Relaxed crystal structures

Na2(HF2)F2 (P2/m), relaxed in r2SCAN+rVV10:
{"group": "P2/m", "cell": {"a": 4.589, "b": 3.478, "c": 6.001, "beta": 111.31}, "sites": [["Na", "1a", 0, 0, 0], ["Na", "1h", 0.5, 0.5, 0.5], ["H", "1c", 0, 0, 0.5], ["F", "2m", 0.1639, 0, 0.3982], ["F", "2n", 0.3554, 0.5, 0.0852]]}

Na2NiF4 (Cmmm), relaxed in r2SCAN+rVV10:
{"group": "Cmmm", "cell": {"a": 6.532, "b": 9.045, "c": 3.101}, "sites": [["Ni", "2a", 0, 0, 0], ["Na", "4f", 0.25, 0.25, 0.5], ["F", "4h", 0.1998, 0, 0.5], ["F", "4i", 0, 0.2194, 0]]}

K2NiF4 (I4/mmm), relaxed in r2SCAN+rVV10:
{"group": "I4/mmm", "cell": {"a": 3.981, "c": 12.943}, "sites": [["Ni", "2a", 0, 0, 0], ["K", "4e", 0, 0, 0.3548], ["F", "4c", 0, 0.5, 0], ["F", "4e", 0, 0, 0.1545]]}

KCu2F4 (P-1), relaxed in r2SCAN+rVV10:
{"group": "P-1", "cell": {"a": 3.404, "b": 5.255, "c": 6.081, "alpha": 75.84, "beta": 85.36, "gamma": 90.8}, "sites": [["Cu", "1a", 0, 0, 0], ["Cu", "1e", 0.5, 0.5, 0], ["K", "1f", 0.5, 0, 0.5], ["F", "2i", 0.3887, 0.7637, 0.1733], ["F", "2i", 0.0502, 0.2523, 0.193]]}

Na2BeF4 (R3), relaxed in r2SCAN+rVV10:
{"group": "R3", "cell": {"a": 5.238, "c": 15.13}, "sites": [["Be", "3a", 0, 0, 0], ["F", "3a", 0, 0, 0.1019], ["Na", "3a", 0, 0, 0.2428], ["Na", "3a", 0, 0, 0.713], ["F", "9b", 0.2906, 0.0246, 0.9668]]}

Na2BeF4 (I-42m), relaxed in r2SCAN+rVV10:
{"group": "I-42m", "cell": {"a": 5.273, "c": 7.426}, "sites": [["Na", "4d", 0, 0.5, 0.25], ["Be", "2a", 0, 0, 0], ["F", "8i", 0.1724, 0.1724, 0.1163]]}

Na2NiF4 (Cm), relaxed in r2SCAN+rVV10:
{"group": "Cm", "cell": {"a": 10.576, "b": 3.107, "c": 5.507, "beta": 103.57}, "sites": [["Ni", "2a", 0, 0, 0], ["Na", "2a", 0.5326, 0, 0.5266], ["Na", "2a", 0.7681, 0, 0.2722], ["F", "2a", 0.6073, 0, 0.9268], ["F", "2a", 0.3995, 0, 0.1222], ["F", "2a", 0.1231, 0, 0.3369], ["F", "2a", 0.9073, 0, 0.6464]]}

Na2FeF4 (Cm), relaxed in r2SCAN+rVV10:
{"group": "Cm", "cell": {"a": 10.496, "b": 3.239, "c": 5.581, "beta": 104.33}, "sites": [["Fe", "2a", 0, 0, 0], ["Na", "2a", 0.5433, 0, 0.5326], ["Na", "2a", 0.7736, 0, 0.2712], ["F", "2a", 0.6129, 0, 0.9318], ["F", "2a", 0.4036, 0, 0.1429], ["F", "2a", 0.1286, 0, 0.3393], ["F", "2a", 0.9154, 0, 0.6461]]}

Tl2NiF4 (I4/mmm), relaxed in r2SCAN+rVV10:
{"group": "I4/mmm", "cell": {"a": 4.013, "c": 13.879}, "sites": [["Ni", "2a", 0, 0, 0], ["Tl", "4e", 0, 0, 0.3502], ["F", "4c", 0, 0.5, 0], ["F", "4e", 0, 0, 0.1423]]}
